Relaxed surfaces of NiW2O6 (P42/mnm)

Miller indices refer to the conventional cell with roughly a = 4.8 Å, c = 8.7 Å. A slab's termination, or an adsorbate's site, needn't be the most stable one. Unless it was free, the lattice is the bulk crystal's, which may come from another functional.

A (110) slab with O added as an adsorbate (Ni12O73W24, net moment 4 μB), relaxed in r2SCAN+U with the first 30 atoms held:
109
Lattice="8.7496 0 0 0 13.3062 0 0 0 24.2836" pbc="T T F"
O 1.52 3.352 6.225
O 7.15 3.373 6.217
O 1.558 9.931 6.192
O 7.251 9.923 6.173
O 4.34 9.983 6.167
O 4.357 3.321 6.257
O 8.692 1.375 7.241
O 0.033 5.416 7.21
O 5.907 7.886 7.245
W 2.877 3.255 7.345
O 0.079 7.938 7.318
W 2.917 10.036 7.297
W 5.942 9.963 7.33
O 0.013 11.879 7.321
O 5.916 12.035 7.256
Ni 4.358 0 7.446
O 2.806 1.332 7.364
O 2.816 5.315 7.369
Ni 4.358 6.623 7.447
O 2.833 7.945 7.35
O 2.853 11.929 7.442
O 5.817 1.395 7.478
W 5.907 3.321 7.459
Ni 8.725 3.378 7.46
O 5.798 5.245 7.522
Ni 0.038 9.914 7.484
W 7.31 6.643 7.709
W 1.284 13.287 7.683
W 7.349 13.305 7.683
W 1.454 6.654 7.791
O 4.396 9.897 8.705
O 4.263 3.317 8.785
O 1.56 3.335 8.932
O 7.134 3.328 8.95
O 1.619 9.931 8.954
O 7.181 9.928 8.958
O 4.386 6.657 9.422
O 4.39 13.281 9.367
O 7.189 0.046 9.544
O 1.564 13.249 9.531
O 1.515 6.643 9.581
O 7.186 6.557 9.582
O 8.731 2 10.817
O 8.713 4.613 10.835
W 1.471 9.973 10.826
O 0.012 11.267 10.838
O 5.813 11.385 10.822
W 3.123 13.283 10.81
Ni 8.73 13.287 10.799
O 2.864 1.853 10.851
O 5.812 1.891 10.875
W 1.432 3.3 10.862
Ni 4.324 3.289 10.897
O 5.782 4.687 10.907
O 2.871 4.768 10.881
W 3.146 6.625 10.903
W 5.674 6.611 10.908
Ni 8.701 6.645 10.877
O 2.884 8.506 10.91
O 5.844 8.512 10.914
O 0.003 8.66 10.914
Ni 4.372 9.937 10.861
W 7.263 9.954 10.861
O 2.913 11.396 10.872
W 5.668 13.281 10.856
W 7.24 3.31 10.985
O 7.214 13.226 12.136
O 1.504 13.285 12.138
O 7.221 6.539 12.195
O 1.493 6.612 12.186
O 4.368 0.028 12.32
O 4.371 6.63 12.393
O 1.552 3.34 12.762
O 7.193 3.258 12.823
O 1.589 10.025 12.809
O 7.171 10.052 12.779
O 4.33 9.97 12.972
O 4.339 3.208 13.055
W 1.441 0.041 13.923
W 7.333 0.035 14.003
W 1.424 6.69 13.972
O 5.888 5.188 14.134
W 7.293 6.677 14.073
O 5.984 8.109 14.211
O 5.831 11.947 14.217
Ni 4.375 0.013 14.269
Ni 0.006 3.364 14.311
O 2.783 8.04 14.328
Ni 0.009 10.029 14.272
O 2.825 11.994 14.331
O 2.827 1.262 14.446
O 5.923 1.306 14.442
O 0.091 1.36 14.353
W 2.804 3.354 14.4
O 2.795 5.4 14.401
Ni 4.427 6.652 14.449
O 0.055 8.007 14.415
W 2.843 9.994 14.363
W 5.871 10.043 14.358
W 5.804 3.363 14.487
O 0.012 5.435 14.549
O 0.028 12.099 14.52
O 7.217 3.318 15.533
O 1.55 10.036 15.549
O 4.353 10.01 15.487
O 7.195 10.055 15.51
O 1.527 3.315 15.595
O 4.389 3.362 15.608
O 4.982 6.731 16.206

A (110) slab with O added as an adsorbate (Ni12O73W24, net moment 2 μB), relaxed in r2SCAN+U with the first 30 atoms held:
109
Lattice="8.7496 0 0 0 13.3062 0 0 0 24.2836" pbc="T T F"
O 1.52 3.352 6.225
O 7.15 3.373 6.217
O 1.558 9.931 6.192
O 7.251 9.923 6.173
O 4.34 9.983 6.167
O 4.357 3.321 6.257
O 8.692 1.375 7.241
O 0.033 5.416 7.21
O 5.907 7.886 7.245
W 2.877 3.255 7.345
O 0.079 7.938 7.318
W 2.917 10.036 7.297
W 5.942 9.963 7.33
O 0.013 11.879 7.321
O 5.916 12.035 7.256
Ni 4.358 0 7.446
O 2.806 1.332 7.364
O 2.816 5.315 7.369
Ni 4.358 6.623 7.447
O 2.833 7.945 7.35
O 2.853 11.929 7.442
O 5.817 1.395 7.478
W 5.907 3.321 7.459
Ni 8.725 3.378 7.46
O 5.798 5.245 7.522
Ni 0.038 9.914 7.484
W 7.31 6.643 7.709
W 1.284 13.287 7.683
W 7.349 13.305 7.683
W 1.454 6.654 7.791
O 4.402 9.896 8.709
O 4.265 3.322 8.788
O 1.56 3.332 8.939
O 1.632 9.929 8.94
O 7.131 3.331 8.96
O 7.17 9.926 8.952
O 4.369 6.639 9.418
O 4.394 13.294 9.369
O 7.186 0.061 9.542
O 1.572 13.266 9.531
O 7.174 6.537 9.577
O 1.516 6.621 9.582
O 8.739 1.996 10.825
Ni 8.706 6.625 10.845
W 1.454 9.968 10.839
O 0.002 11.276 10.796
O 5.819 11.386 10.82
W 3.126 13.27 10.813
Ni 8.734 13.287 10.793
O 2.879 1.856 10.868
O 5.82 1.893 10.895
W 1.45 3.291 10.865
Ni 4.34 3.294 10.912
O 8.72 4.604 10.856
O 5.818 4.708 10.948
O 2.874 4.76 10.895
W 3.131 6.63 10.914
W 5.646 6.618 10.881
O 2.888 8.495 10.893
O 5.85 8.495 10.904
O 8.743 8.633 10.85
Ni 4.376 9.935 10.855
W 7.28 9.948 10.859
O 2.917 11.393 10.862
W 5.67 13.27 10.855
W 7.249 3.3 10.996
O 7.223 13.221 12.136
O 1.51 13.273 12.138
O 1.48 6.628 12.19
O 7.245 6.608 12.201
O 4.375 0.025 12.322
O 4.373 6.605 12.394
O 1.539 9.98 12.75
O 7.217 3.241 12.842
O 1.56 3.325 12.778
O 7.183 10.029 12.755
O 4.338 9.941 12.97
O 4.393 3.273 13.071
W 1.459 0.021 13.926
W 7.378 0.013 13.998
W 1.422 6.653 13.982
W 7.291 6.653 14.022
O 6.025 5.206 14.221
O 6.016 8.056 14.173
O 5.849 11.946 14.216
Ni 4.384 0.001 14.275
Ni 0.021 3.333 14.327
Ni 8.734 9.99 14.256
O 0.103 1.332 14.427
O 2.848 1.275 14.408
O 5.943 1.307 14.425
W 2.813 3.337 14.405
O 2.787 5.374 14.398
O 2.79 7.922 14.388
W 2.802 9.965 14.359
W 5.829 10.05 14.377
O 2.833 12.04 14.39
W 5.836 3.292 14.512
Ni 4.425 6.658 14.492
O 8.726 7.916 14.506
O 0.041 12.053 14.481
O 8.73 5.407 14.566
O 1.508 9.986 15.537
O 4.412 9.965 15.508
O 7.2 10.011 15.48
O 1.551 3.314 15.613
O 4.409 3.344 15.613
O 7.237 3.294 15.569
O 5.002 6.647 16.238

A (110) slab with O added as an adsorbate (Ni12O73W24, net moment 2 μB), relaxed in r2SCAN+U with the first 30 atoms held:
109
Lattice="8.7496 0 0 0 13.3062 0 0 0 24.2836" pbc="T T F"
O 1.52 3.352 6.225
O 7.15 3.373 6.217
O 1.558 9.931 6.192
O 7.251 9.923 6.173
O 4.34 9.983 6.167
O 4.357 3.321 6.257
O 8.692 1.375 7.241
O 0.033 5.416 7.21
O 5.907 7.886 7.245
W 2.877 3.255 7.345
O 0.079 7.938 7.318
W 2.917 10.036 7.297
W 5.942 9.963 7.33
O 0.013 11.879 7.321
O 5.916 12.035 7.256
Ni 4.358 0 7.446
O 2.806 1.332 7.364
O 2.816 5.315 7.369
Ni 4.358 6.623 7.447
O 2.833 7.945 7.35
O 2.853 11.929 7.442
O 5.817 1.395 7.478
W 5.907 3.321 7.459
Ni 8.725 3.378 7.46
O 5.798 5.245 7.522
Ni 0.038 9.914 7.484
W 7.31 6.643 7.709
W 1.284 13.287 7.683
W 7.349 13.305 7.683
W 1.454 6.654 7.791
O 4.404 9.913 8.699
O 4.262 3.307 8.781
O 1.555 3.329 8.935
O 7.199 9.945 8.941
O 7.137 3.319 8.956
O 1.616 9.936 8.955
O 4.461 6.666 9.418
O 4.389 13.275 9.371
O 7.189 0.045 9.547
O 1.559 13.256 9.534
O 1.507 6.638 9.577
O 7.22 6.555 9.587
O 8.73 2.01 10.845
W 3.185 6.631 10.847
Ni 4.362 9.942 10.835
W 7.255 9.948 10.813
W 1.466 9.964 10.83
O 5.819 11.384 10.827
W 3.119 13.281 10.812
Ni 8.724 13.292 10.808
O 2.869 1.851 10.859
O 5.806 1.885 10.884
W 1.441 3.306 10.856
Ni 4.326 3.306 10.871
O 8.713 4.61 10.873
O 5.779 4.679 10.882
O 2.885 4.767 10.855
Ni 8.675 6.639 10.939
O 2.893 8.505 10.884
O 5.824 8.553 10.866
O 8.741 8.659 10.923
O 0.006 11.263 10.872
O 2.904 11.399 10.872
W 5.664 13.286 10.861
W 7.23 3.324 10.984
W 5.761 6.625 10.981
O 1.531 6.619 12.142
O 1.499 13.276 12.146
O 7.208 13.224 12.154
O 4.365 0.014 12.329
O 7.15 6.624 12.256
O 4.396 6.601 12.369
O 1.582 3.331 12.763
O 7.146 3.286 12.835
O 1.593 9.996 12.803
O 7.138 10.003 12.79
O 4.305 9.958 12.959
O 4.37 3.268 13.075
W 1.422 0.025 13.926
W 1.453 6.663 13.907
W 7.319 0.014 14.02
Ni 0.007 3.366 14.231
Ni 0.005 9.97 14.219
O 0.078 1.349 14.346
O 5.816 5.264 14.347
O 0.034 5.393 14.302
Ni 4.361 6.667 14.29
O 0.035 7.938 14.287
O 5.81 8.044 14.299
W 5.891 9.99 14.311
O 5.814 11.914 14.256
Ni 4.371 13.298 14.28
O 2.818 1.254 14.442
W 2.796 3.331 14.416
O 2.834 8.002 14.364
W 2.863 9.993 14.368
O 2.814 11.981 14.352
O 5.913 1.306 14.463
W 5.794 3.354 14.5
O 2.837 5.402 14.461
O 0.016 12.074 14.521
W 7.265 6.662 14.664
O 7.241 3.343 15.499
O 1.523 9.973 15.506
O 4.353 10.012 15.479
O 7.201 9.966 15.479
O 1.501 3.34 15.585
O 4.384 3.3 15.631
O 7.204 6.679 16.349

A (110) slab with O2H added as an adsorbate (HNi12O74W24, net moment 3 μB), relaxed in r2SCAN+U with the first 30 atoms held:
111
Lattice="8.7496 0 0 0 13.3062 0 0 0 24.2836" pbc="T T F"
O 1.52 3.352 6.225
O 7.15 3.373 6.217
O 1.558 9.931 6.192
O 7.251 9.923 6.173
O 4.34 9.983 6.167
O 4.357 3.321 6.257
O 8.692 1.375 7.241
O 0.033 5.416 7.21
O 5.907 7.886 7.245
W 2.877 3.255 7.345
O 0.079 7.938 7.318
W 2.917 10.036 7.297
W 5.942 9.963 7.33
O 0.013 11.879 7.321
O 5.916 12.035 7.256
Ni 4.358 0 7.446
O 2.806 1.332 7.364
O 2.816 5.315 7.369
Ni 4.358 6.623 7.447
O 2.833 7.945 7.35
O 2.853 11.929 7.442
O 5.817 1.395 7.478
W 5.907 3.321 7.459
Ni 8.725 3.378 7.46
O 5.798 5.245 7.522
Ni 0.038 9.914 7.484
W 7.31 6.643 7.709
W 1.284 13.287 7.683
W 7.349 13.305 7.683
W 1.454 6.654 7.791
O 4.402 9.9 8.705
O 4.263 3.319 8.786
O 1.556 3.333 8.935
O 1.632 9.929 8.938
O 7.175 9.927 8.946
O 7.134 3.33 8.958
O 4.412 6.646 9.422
O 4.39 13.303 9.37
O 7.181 0.069 9.541
O 1.569 13.279 9.531
O 1.52 6.631 9.582
O 7.195 6.553 9.584
O 8.733 2.008 10.828
Ni 4.367 9.949 10.837
W 1.454 9.98 10.833
W 7.273 9.962 10.846
O 0.001 11.287 10.783
O 2.914 11.409 10.846
O 5.814 11.396 10.811
W 3.123 13.283 10.813
Ni 8.729 13.298 10.787
O 2.871 1.86 10.868
O 5.813 1.898 10.897
W 1.444 3.303 10.855
Ni 4.331 3.305 10.895
O 8.721 4.615 10.865
O 5.8 4.699 10.923
O 2.875 4.767 10.879
W 3.166 6.637 10.888
W 5.701 6.632 10.924
Ni 8.707 6.648 10.893
O 2.889 8.501 10.9
O 5.834 8.525 10.903
O 8.747 8.653 10.874
W 5.665 13.285 10.857
W 7.241 3.318 10.988
O 7.222 13.225 12.134
O 1.5 13.274 12.148
O 1.525 6.62 12.196
O 7.243 6.609 12.22
O 4.37 0.018 12.33
O 4.364 6.589 12.392
O 1.543 10.053 12.748
O 7.174 10.059 12.749
O 1.559 3.31 12.771
O 7.193 3.265 12.837
O 4.289 10.011 12.966
O 4.343 3.244 13.062
W 1.415 0.03 13.928
W 7.369 0.028 13.994
W 1.513 6.677 13.982
O 5.847 8.1 14.037
O 5.84 5.188 14.19
W 7.208 6.677 14.151
Ni 8.726 9.997 14.197
O 5.873 11.945 14.244
Ni 4.396 0.011 14.286
Ni 0.022 3.37 14.271
O 0.13 7.932 14.262
W 5.816 10.03 14.344
O 2.823 1.266 14.428
O 5.949 1.311 14.431
O 0.087 1.356 14.434
W 2.813 3.275 14.398
O 2.77 5.382 14.431
O 0.073 5.454 14.38
Ni 4.448 6.679 14.441
O 2.781 7.96 14.38
W 2.805 10.066 14.358
O 2.818 12.078 14.441
W 5.815 3.337 14.498
O 0.018 12.052 14.502
O 7.242 3.365 15.525
O 7.189 9.869 15.459
O 1.487 9.963 15.512
O 4.408 10.017 15.505
O 4.397 3.28 15.619
O 1.528 3.368 15.588
O 6.597 6.857 16.184
O 5.119 6.763 16.294
H 6.766 7.719 16.599

A (110) slab with O2H added as an adsorbate (HNi12O74W24, net moment 1 μB), relaxed in r2SCAN+U with the first 30 atoms held:
111
Lattice="8.7496 0 0 0 13.3062 0 0 0 24.2836" pbc="T T F"
O 1.52 3.352 6.225
O 7.15 3.373 6.217
O 1.558 9.931 6.192
O 7.251 9.923 6.173
O 4.34 9.983 6.167
O 4.357 3.321 6.257
O 8.692 1.375 7.241
O 0.033 5.416 7.21
O 5.907 7.886 7.245
W 2.877 3.255 7.345
O 0.079 7.938 7.318
W 2.917 10.036 7.297
W 5.942 9.963 7.33
O 0.013 11.879 7.321
O 5.916 12.035 7.256
Ni 4.358 0 7.446
O 2.806 1.332 7.364
O 2.816 5.315 7.369
Ni 4.358 6.623 7.447
O 2.833 7.945 7.35
O 2.853 11.929 7.442
O 5.817 1.395 7.478
W 5.907 3.321 7.459
Ni 8.725 3.378 7.46
O 5.798 5.245 7.522
Ni 0.038 9.914 7.484
W 7.31 6.643 7.709
W 1.284 13.287 7.683
W 7.349 13.305 7.683
W 1.454 6.654 7.791
O 4.402 9.902 8.704
O 4.254 3.316 8.786
O 1.542 3.333 8.944
O 1.634 9.929 8.936
O 7.173 9.931 8.944
O 7.142 3.327 8.961
O 4.38 0.01 9.368
O 4.41 6.63 9.424
O 7.183 0.081 9.541
O 1.56 13.296 9.532
O 7.193 6.535 9.581
O 1.516 6.621 9.579
W 1.456 3.306 10.83
W 1.445 9.976 10.838
Ni 4.365 9.952 10.842
O 0.001 11.29 10.781
O 2.907 11.409 10.841
O 5.81 11.402 10.801
W 3.115 13.273 10.814
Ni 8.726 13.304 10.8
O 2.856 1.865 10.884
O 5.808 1.902 10.893
O 8.746 2.022 10.876
Ni 4.322 3.301 10.891
O 8.726 4.6 10.896
O 5.788 4.684 10.921
O 2.868 4.763 10.887
W 3.164 6.645 10.889
W 5.701 6.637 10.927
Ni 8.699 6.642 10.886
O 2.893 8.501 10.886
O 5.829 8.526 10.892
O 8.738 8.646 10.855
W 7.274 9.962 10.852
W 5.661 13.282 10.853
W 7.225 3.319 10.991
O 7.212 13.231 12.135
O 1.512 6.63 12.172
O 7.227 6.591 12.208
O 1.498 13.267 12.151
O 4.364 0.025 12.322
O 4.368 6.59 12.39
O 1.545 10.014 12.742
O 7.169 10.063 12.741
O 1.591 3.345 12.832
O 7.178 3.255 12.852
O 4.33 3.22 13.043
O 4.287 10.018 12.965
W 1.411 0.035 13.936
W 1.452 6.693 13.949
W 7.354 0.026 13.998
O 5.861 8.107 14.054
O 5.847 5.164 14.168
W 7.223 6.666 14.152
Ni 8.719 9.988 14.217
O 5.851 11.954 14.239
Ni 4.369 0.014 14.264
Ni 0.001 3.378 14.32
O 0.064 7.976 14.284
W 5.805 10.026 14.349
O 2.799 1.345 14.366
O 5.922 1.314 14.421
O 0.073 1.354 14.449
W 2.812 3.361 14.386
O 2.819 5.301 14.388
O 2.83 7.931 14.435
W 2.797 9.998 14.37
O 2.802 12.083 14.427
W 5.822 3.336 14.458
O 0.007 5.42 14.456
Ni 4.43 6.688 14.462
O 0.014 12.06 14.495
O 7.175 9.913 15.47
O 1.482 9.998 15.526
O 4.399 9.997 15.51
O 1.54 3.311 15.598
O 4.317 3.309 15.562
O 7.189 3.332 15.558
O 6.612 6.847 16.19
O 5.136 6.715 16.3
H 6.754 7.727 16.577

A (110) slab with O2H added as an adsorbate (HNi12O74W24, net moment 3 μB), relaxed in r2SCAN+U with the first 30 atoms held:
111
Lattice="8.7496 0 0 0 13.3062 0 0 0 24.2836" pbc="T T F"
O 1.52 3.352 6.225
O 7.15 3.373 6.217
O 1.558 9.931 6.192
O 7.251 9.923 6.173
O 4.34 9.983 6.167
O 4.357 3.321 6.257
O 8.692 1.375 7.241
O 0.033 5.416 7.21
O 5.907 7.886 7.245
W 2.877 3.255 7.345
O 0.079 7.938 7.318
W 2.917 10.036 7.297
W 5.942 9.963 7.33
O 0.013 11.879 7.321
O 5.916 12.035 7.256
Ni 4.358 0 7.446
O 2.806 1.332 7.364
O 2.816 5.315 7.369
Ni 4.358 6.623 7.447
O 2.833 7.945 7.35
O 2.853 11.929 7.442
O 5.817 1.395 7.478
W 5.907 3.321 7.459
Ni 8.725 3.378 7.46
O 5.798 5.245 7.522
Ni 0.038 9.914 7.484
W 7.31 6.643 7.709
W 1.284 13.287 7.683
W 7.349 13.305 7.683
W 1.454 6.654 7.791
O 4.406 9.901 8.705
O 4.263 3.316 8.785
O 1.557 3.333 8.935
O 7.189 9.932 8.94
O 7.134 3.325 8.955
O 1.636 9.929 8.957
O 4.408 6.651 9.42
O 4.383 13.295 9.371
O 7.181 0.06 9.543
O 1.568 13.271 9.532
O 1.519 6.636 9.58
O 7.196 6.555 9.582
O 8.734 2.009 10.83
W 1.471 9.974 10.847
W 7.283 9.964 10.832
O 0.027 11.281 10.805
O 5.816 11.394 10.814
W 3.119 13.286 10.816
Ni 8.728 13.297 10.792
O 2.867 1.862 10.871
O 5.807 1.895 10.888
W 1.44 3.306 10.858
Ni 4.327 3.304 10.895
O 8.714 4.612 10.853
O 5.791 4.692 10.909
O 2.876 4.767 10.871
W 3.166 6.631 10.891
W 5.701 6.628 10.918
Ni 8.704 6.643 10.889
O 2.897 8.499 10.903
O 5.844 8.527 10.907
O 0.006 8.656 10.893
Ni 4.372 9.944 10.851
O 2.914 11.405 10.872
W 5.661 13.286 10.858
W 7.236 3.317 10.988
O 7.22 13.231 12.136
O 1.493 13.285 12.148
O 1.513 6.615 12.18
O 7.228 6.575 12.205
O 4.364 0.027 12.33
O 4.374 6.587 12.392
O 7.198 10.097 12.74
O 7.181 3.247 12.832
O 1.556 3.355 12.772
O 1.58 10 12.794
O 4.307 9.982 12.975
O 4.348 3.255 13.076
W 1.394 0.034 13.929
W 7.366 0.031 13.995
W 1.451 6.687 13.955
O 5.953 8.057 14.023
W 7.13 6.664 14.142
O 5.911 5.174 14.201
Ni 8.712 9.96 14.241
Ni 4.342 0.016 14.29
Ni 8.747 3.389 14.273
O 8.74 7.926 14.3
W 5.884 10.108 14.274
O 5.824 12.036 14.274
O 2.788 1.275 14.428
O 5.923 1.317 14.429
O 0.081 1.375 14.411
W 2.788 3.357 14.413
O 8.703 5.463 14.398
O 2.824 7.998 14.387
W 2.851 10.007 14.414
O 2.779 12.004 14.362
W 5.797 3.276 14.507
O 2.823 5.416 14.48
Ni 4.413 6.672 14.461
O 0.003 12.053 14.521
O 7.226 3.338 15.531
O 7.127 9.873 15.511
O 1.482 9.965 15.516
O 4.307 10.046 15.494
O 4.383 3.311 15.626
O 1.502 3.365 15.597
O 6.573 6.834 16.201
O 5.094 6.778 16.3
H 6.757 7.716 16.568

A (110) slab with O2H added as an adsorbate (HNi12O74W24, net moment 1 μB), relaxed in r2SCAN+U with the first 30 atoms held:
111
Lattice="8.7496 0 0 0 13.3062 0 0 0 24.2836" pbc="T T F"
O 1.52 3.352 6.225
O 7.15 3.373 6.217
O 1.558 9.931 6.192
O 7.251 9.923 6.173
O 4.34 9.983 6.167
O 4.357 3.321 6.257
O 8.692 1.375 7.241
O 0.033 5.416 7.21
O 5.907 7.886 7.245
W 2.877 3.255 7.345
O 0.079 7.938 7.318
W 2.917 10.036 7.297
W 5.942 9.963 7.33
O 0.013 11.879 7.321
O 5.916 12.035 7.256
Ni 4.358 0 7.446
O 2.806 1.332 7.364
O 2.816 5.315 7.369
Ni 4.358 6.623 7.447
O 2.833 7.945 7.35
O 2.853 11.929 7.442
O 5.817 1.395 7.478
W 5.907 3.321 7.459
Ni 8.725 3.378 7.46
O 5.798 5.245 7.522
Ni 0.038 9.914 7.484
W 7.31 6.643 7.709
W 1.284 13.287 7.683
W 7.349 13.305 7.683
W 1.454 6.654 7.791
O 4.405 9.901 8.705
O 4.265 3.317 8.786
O 1.559 3.333 8.937
O 1.633 9.929 8.94
O 7.176 9.931 8.946
O 7.135 3.325 8.957
O 4.404 6.644 9.42
O 4.386 13.3 9.369
O 7.184 0.064 9.543
O 1.568 13.273 9.533
O 7.192 6.547 9.581
O 1.518 6.63 9.58
O 8.741 2.005 10.832
Ni 4.373 9.944 10.837
W 1.459 9.972 10.837
W 7.276 9.959 10.842
O 0.007 11.281 10.799
O 5.817 11.397 10.809
W 3.12 13.28 10.815
Ni 8.73 13.295 10.794
O 2.872 1.86 10.874
O 5.813 1.892 10.893
W 1.447 3.303 10.86
Ni 4.334 3.303 10.897
O 8.717 4.61 10.859
O 5.803 4.695 10.923
O 2.879 4.765 10.876
W 3.162 6.634 10.895
W 5.693 6.627 10.912
Ni 8.702 6.64 10.886
O 2.897 8.499 10.893
O 5.841 8.52 10.901
O 8.742 8.649 10.87
O 2.916 11.402 10.858
W 5.663 13.283 10.853
W 7.243 3.313 10.988
O 7.219 13.227 12.143
O 1.506 13.277 12.149
O 1.511 6.62 12.178
O 7.23 6.6 12.209
O 4.369 0.017 12.327
O 4.377 6.592 12.394
O 7.194 3.235 12.834
O 1.56 3.35 12.776
O 1.553 9.995 12.753
O 7.164 10.076 12.751
O 4.329 9.986 12.969
O 4.368 3.257 13.072
W 1.432 0.026 13.934
W 7.411 0.033 13.995
W 1.461 6.673 13.957
W 7.135 6.663 14.133
O 5.955 8.09 14.057
O 5.939 5.172 14.2
Ni 8.72 9.951 14.208
Ni 4.362 0.021 14.277
Ni 0.006 3.387 14.279
O 8.741 7.915 14.295
W 5.817 10.115 14.333
O 5.862 11.987 14.255
O 2.816 1.287 14.41
O 5.939 1.301 14.427
O 0.097 1.36 14.448
W 2.797 3.355 14.411
O 8.698 5.456 14.405
O 2.843 7.934 14.416
W 2.795 9.976 14.371
O 2.811 12.05 14.412
W 5.808 3.26 14.502
O 2.835 5.397 14.471
Ni 4.423 6.663 14.482
O 0.031 12.037 14.491
O 7.231 3.329 15.532
O 7.174 9.913 15.456
O 1.484 9.957 15.527
O 4.417 9.995 15.493
O 4.395 3.306 15.62
O 1.515 3.356 15.601
O 6.598 6.781 16.201
O 5.119 6.744 16.314
H 6.801 7.629 16.629

A (110) slab with OH added as an adsorbate (HNi12O73W24, net moment 1 μB), relaxed in r2SCAN+U with the first 30 atoms held:
110
Lattice="8.7496 0 0 0 13.3062 0 0 0 24.2836" pbc="T T F"
O 1.52 3.352 6.225
O 7.15 3.373 6.217
O 1.558 9.931 6.192
O 7.251 9.923 6.173
O 4.34 9.983 6.167
O 4.357 3.321 6.257
O 8.692 1.375 7.241
O 0.033 5.416 7.21
O 5.907 7.886 7.245
W 2.877 3.255 7.345
O 0.079 7.938 7.318
W 2.917 10.036 7.297
W 5.942 9.963 7.33
O 0.013 11.879 7.321
O 5.916 12.035 7.256
Ni 4.358 0 7.446
O 2.806 1.332 7.364
O 2.816 5.315 7.369
Ni 4.358 6.623 7.447
O 2.833 7.945 7.35
O 2.853 11.929 7.442
O 5.817 1.395 7.478
W 5.907 3.321 7.459
Ni 8.725 3.378 7.46
O 5.798 5.245 7.522
Ni 0.038 9.914 7.484
W 7.31 6.643 7.709
W 1.284 13.287 7.683
W 7.349 13.305 7.683
W 1.454 6.654 7.791
O 4.403 9.908 8.702
O 4.26 3.311 8.783
O 1.552 3.331 8.936
O 1.627 9.929 8.942
O 7.18 9.938 8.946
O 7.136 3.321 8.958
O 4.44 6.65 9.414
O 4.386 13.297 9.371
O 7.182 0.065 9.544
O 1.563 13.274 9.534
O 7.21 6.545 9.586
O 1.512 6.633 9.58
Ni 4.368 9.945 10.828
W 1.454 9.969 10.834
W 7.268 9.954 10.838
O 0.001 11.278 10.815
O 5.816 11.397 10.818
W 3.118 13.278 10.815
Ni 8.724 13.298 10.798
O 2.867 1.857 10.873
O 5.806 1.892 10.897
O 8.729 2.014 10.85
W 1.442 3.305 10.852
Ni 4.325 3.308 10.88
O 8.713 4.61 10.875
O 5.779 4.68 10.89
O 2.878 4.77 10.863
W 3.179 6.636 10.859
W 5.735 6.631 10.946
Ni 8.682 6.635 10.923
O 2.899 8.501 10.884
O 5.825 8.537 10.878
O 8.735 8.646 10.888
O 2.911 11.402 10.858
W 5.661 13.284 10.857
W 7.226 3.324 10.988
O 1.5 13.27 12.147
O 1.532 6.629 12.153
O 7.213 13.228 12.151
O 4.366 0.018 12.33
O 7.164 6.591 12.253
O 4.391 6.584 12.373
O 1.569 3.338 12.769
O 7.154 3.285 12.844
O 1.556 10.003 12.754
O 7.149 10.036 12.764
O 4.332 9.971 12.974
O 4.373 3.288 13.084
W 1.43 0.024 13.929
W 1.472 6.674 13.921
W 7.381 0.041 14.006
Ni 0.006 3.374 14.234
O 5.891 8.028 14.171
Ni 8.738 9.973 14.196
Ni 4.366 0.024 14.284
O 8.708 5.435 14.261
Ni 4.377 6.645 14.309
O 0.037 7.928 14.295
W 5.827 10.097 14.339
O 5.849 11.971 14.26
O 2.814 1.285 14.419
O 5.931 1.313 14.448
O 0.096 1.362 14.424
W 2.792 3.334 14.408
O 5.853 5.242 14.379
W 7.198 6.691 14.352
O 2.864 7.93 14.401
W 2.808 9.991 14.362
O 2.817 12.052 14.415
W 5.799 3.307 14.517
O 2.847 5.398 14.459
O 0.023 12.057 14.504
O 7.198 9.916 15.445
O 7.25 3.338 15.51
O 1.499 9.944 15.524
O 4.422 9.992 15.502
O 4.381 3.279 15.637
O 1.501 3.391 15.585
O 7.138 6.8 16.26
H 7.566 7.577 16.647
